Relaxed structures from a DFT study of CH3NH adsorbed on Si-terminated HfSi(210) (axes b < c < a)

They can include metastable forms and reference structures, such as a clean host or a free molecule. Learned potentials proposed many of the starting structures, and made any amorphous part.

A slab (CH4Hf24NSi24), relaxed in rev-vdW-DF2 with the first 20 atoms held:
54
Lattice="11.48 0 0 -4.7718 9.3161 0 0 0 22.5" pbc="T T F"
Si 0.788 1.233 6
Si 4.815 4.577 6
Si -1.598 5.891 6
Si 2.429 9.235 6
Hf 9.566 1.217 6.156
Hf 3.223 2.393 6.156
Hf 7.18 5.875 6.156
Hf 0.837 7.051 6.156
Hf 6.514 2.595 6.669
Hf 0.172 3.771 6.669
Hf 4.129 7.253 6.669
Hf -2.214 8.428 6.669
Si 4.923 0.411 6.825
Si 8.95 3.754 6.825
Si 2.537 5.069 6.825
Si 6.564 8.412 6.825
Si 2.329 3.303 8.543
Si 7.395 4.618 8.543
Si -0.057 7.961 8.543
Si 5.009 9.276 8.543
Hf 0.764 1.101 8.741
Hf 2.309 9.256 8.749
Hf 4.684 4.593 8.771
Hf -1.656 5.773 8.767
Hf 4.03 1.333 9.235
Hf 9.173 2.497 9.217
Hf 1.646 5.997 9.242
Si 6.456 2.519 9.345
Si 0.083 3.768 9.327
Hf 6.793 7.149 9.25
Si 4.069 7.164 9.353
Si -2.301 8.425 9.406
Si -0.269 2.082 11.111
Hf 7.37 4.533 11.187
Hf -0.124 7.925 11.174
Hf 4.976 9.163 11.177
Hf 2.203 3.239 11.32
Si 4.964 3.298 11.398
Si -2.534 6.746 11.388
Si 2.575 7.944 11.36
Hf 6.808 1.222 11.59
Hf -0.804 4.739 11.609
Hf 4.371 5.886 11.625
Hf 1.604 0.203 11.785
Si 4.183 1.09 11.941
Si 9.051 2.562 12.071
Si 1.621 5.792 12.065
Si 6.666 7.213 12.072
N 1.652 1.92 13.224
H 0.681 2.16 13.46
H 3.492 1.902 14.302
C 2.424 2.095 14.479
H 2.322 3.123 14.863
H 2.079 1.395 15.259

A slab (CH4Hf24NSi24), relaxed in rev-vdW-DF2 with the first 20 atoms held:
54
Lattice="11.48 0 0 -4.7718 9.3161 0 0 0 22.5" pbc="T T F"
Si 0.788 1.233 6
Si 4.815 4.577 6
Si -1.598 5.891 6
Si 2.429 9.235 6
Hf 9.566 1.217 6.156
Hf 3.223 2.393 6.156
Hf 7.18 5.875 6.156
Hf 0.837 7.051 6.156
Hf 6.514 2.595 6.669
Hf 0.172 3.771 6.669
Hf 4.129 7.253 6.669
Hf -2.214 8.428 6.669
Si 4.923 0.411 6.825
Si 8.95 3.754 6.825
Si 2.537 5.069 6.825
Si 6.564 8.412 6.825
Si 2.329 3.303 8.543
Si 7.395 4.618 8.543
Si -0.057 7.961 8.543
Si 5.009 9.276 8.543
Hf 4.685 4.613 8.748
Hf 2.3 9.261 8.739
Hf 0.743 1.104 8.769
Hf -1.65 5.763 8.761
Hf 1.639 5.994 9.236
Hf 4.052 1.327 9.282
Hf 9.184 2.486 9.251
Si 0.081 3.75 9.348
Hf 6.787 7.141 9.256
Si 6.463 2.519 9.355
Si 4.063 7.183 9.352
Si -2.307 8.408 9.36
Hf 2.218 3.319 11.186
Si 4.919 3.35 11.23
Hf 7.355 4.518 11.18
Hf -0.167 7.936 11.16
Hf 4.964 9.174 11.195
Si 2.535 7.989 11.344
Si -0.161 2.055 11.368
Si -2.555 6.706 11.361
Hf 1.556 0.043 11.646
Hf -0.808 4.72 11.624
Hf 4.331 5.9 11.62
Hf 6.696 1.252 11.696
Si 1.586 5.833 12.048
Si 3.905 1.171 12.131
Si 9.023 2.525 12.067
Si 6.624 7.184 12.072
N 5.257 1.303 13.464
H 5.249 2.243 13.879
H 0.47 8.597 14.099
C 5.23 0.288 14.542
H 4.328 0.385 15.168
H 6.125 0.388 15.175

A slab (CH4Hf24NSi24), relaxed in rev-vdW-DF2 with the first 20 atoms held:
54
Lattice="11.48 0 0 -4.7718 9.3161 0 0 0 22.5" pbc="T T F"
Si 0.788 1.233 6
Si 4.815 4.577 6
Si -1.598 5.891 6
Si 2.429 9.235 6
Hf 9.566 1.217 6.156
Hf 3.223 2.393 6.156
Hf 7.18 5.875 6.156
Hf 0.837 7.051 6.156
Hf 6.514 2.595 6.669
Hf 0.172 3.771 6.669
Hf 4.129 7.253 6.669
Hf -2.214 8.428 6.669
Si 4.923 0.411 6.825
Si 8.95 3.754 6.825
Si 2.537 5.069 6.825
Si 6.564 8.412 6.825
Si 2.329 3.303 8.543
Si 7.395 4.618 8.543
Si -0.057 7.961 8.543
Si 5.009 9.276 8.543
Hf 2.304 9.273 8.738
Hf 0.742 1.11 8.758
Hf 4.691 4.607 8.764
Hf -1.647 5.771 8.76
Hf 4.035 1.339 9.233
Hf 9.18 2.484 9.245
Hf 1.646 6.001 9.233
Si 0.077 3.765 9.347
Hf 6.796 7.141 9.258
Si -2.309 8.418 9.348
Si 6.465 2.521 9.421
Si 4.072 7.187 9.355
Hf 2.25 3.35 11.175
Hf 7.376 4.544 11.193
Hf -0.152 8.002 11.172
Hf 5.01 9.195 11.189
Si -0.135 2.094 11.348
Si 2.566 7.973 11.299
Si 4.96 3.328 11.37
Si -2.531 6.742 11.366
Hf 1.585 0.092 11.618
Hf -0.782 4.764 11.619
Hf 4.362 5.906 11.623
Hf 6.737 1.204 11.934
Si 3.947 1.218 12.029
Si 9.078 2.585 12.027
Si 1.617 5.872 12.058
Si 6.655 7.205 12.074
N 6.857 0.801 13.937
H 7.671 1.222 14.396
H 0.438 8.903 14.417
C 1.349 9.298 14.889
H 1.949 8.435 15.233
H 5.816 0.56 15.779

A slab (CH4Hf24NSi24), relaxed in rev-vdW-DF2 with the first 20 atoms held:
54
Lattice="11.48 0 0 -4.7718 9.3161 0 0 0 22.5" pbc="T T F"
Si 0.788 1.233 6
Si 4.815 4.577 6
Si -1.598 5.891 6
Si 2.429 9.235 6
Hf 9.566 1.217 6.156
Hf 3.223 2.393 6.156
Hf 7.18 5.875 6.156
Hf 0.837 7.051 6.156
Hf 6.514 2.595 6.669
Hf 0.172 3.771 6.669
Hf 4.129 7.253 6.669
Hf -2.214 8.428 6.669
Si 4.923 0.411 6.825
Si 8.95 3.754 6.825
Si 2.537 5.069 6.825
Si 6.564 8.412 6.825
Si 2.329 3.303 8.543
Si 7.395 4.618 8.543
Si -0.057 7.961 8.543
Si 5.009 9.276 8.543
Hf 0.736 1.108 8.753
Hf 4.682 4.616 8.751
Hf -1.658 5.773 8.752
Hf 2.298 9.278 8.761
Hf 4.024 1.338 9.246
Hf 1.646 6.001 9.242
Hf 6.788 7.141 9.245
Hf 9.183 2.514 9.296
Si -2.31 8.417 9.348
Si 6.445 2.533 9.364
Si 0.08 3.775 9.352
Si 4.06 7.195 9.352
Si -0.146 2.036 11.235
Hf 2.223 3.331 11.176
Hf 7.313 4.542 11.164
Hf -0.171 7.986 11.19
Hf 4.957 9.18 11.192
Si 4.916 3.324 11.356
Si -2.543 6.699 11.357
Si 2.538 7.982 11.368
Hf 1.578 0.064 11.625
Hf 6.688 1.24 11.639
Hf 4.33 5.904 11.618
Hf -0.804 4.701 11.703
Si 3.962 1.18 12.066
Si 8.973 2.484 12.147
Si 1.583 5.845 12.063
Si 6.629 7.194 12.053
N -1.655 3.557 13.483
H 9.07 4.09 13.93
H -0.047 2.32 14.089
C -0.832 2.932 14.55
H 10.033 2.288 15.198
H -0.351 3.712 15.159

A slab (CH4Hf24NSi24), relaxed in rev-vdW-DF2 with the first 20 atoms held:
54
Lattice="11.48 0 0 -4.7718 9.3161 0 0 0 22.5" pbc="T T F"
Si 0.788 1.233 6
Si 4.815 4.577 6
Si -1.598 5.891 6
Si 2.429 9.235 6
Hf 9.566 1.217 6.156
Hf 3.223 2.393 6.156
Hf 7.18 5.875 6.156
Hf 0.837 7.051 6.156
Hf 6.514 2.595 6.669
Hf 0.172 3.771 6.669
Hf 4.129 7.253 6.669
Hf -2.214 8.428 6.669
Si 4.923 0.411 6.825
Si 8.95 3.754 6.825
Si 2.537 5.069 6.825
Si 6.564 8.412 6.825
Si 2.329 3.303 8.543
Si 7.395 4.618 8.543
Si -0.057 7.961 8.543
Si 5.009 9.276 8.543
Hf 2.307 9.294 8.742
Hf 0.723 1.117 8.777
Hf 4.688 4.604 8.759
Hf -1.654 5.781 8.753
Hf 4.032 1.334 9.247
Hf 9.172 2.486 9.239
Hf 1.643 5.989 9.209
Si 0.073 3.766 9.338
Hf 6.793 7.146 9.25
Si 4.072 7.186 9.334
Si -2.321 8.429 9.35
Si 6.459 2.526 9.418
Si 2.505 7.884 11.145
Hf 2.242 3.327 11.181
Hf 7.319 4.597 11.173
Hf -0.166 7.997 11.172
Hf 4.886 9.212 11.322
Si -0.162 2.101 11.399
Si 4.957 3.314 11.39
Si -2.557 6.765 11.358
Hf 1.591 0.108 11.63
Hf -0.77 4.811 11.594
Hf 4.352 5.901 11.608
Hf 6.84 1.18 11.791
Si 9.067 2.777 11.927
Si 1.625 5.832 12.043
Si 4.012 1.19 12.073
Si 6.619 7.251 12.07
N 8.324 0.33 13.254
H 8.846 1.073 13.731
H 2.603 7.845 13.899
C 3.271 8.621 14.293
H 4.201 8.135 14.636
H 2.776 9.079 15.166
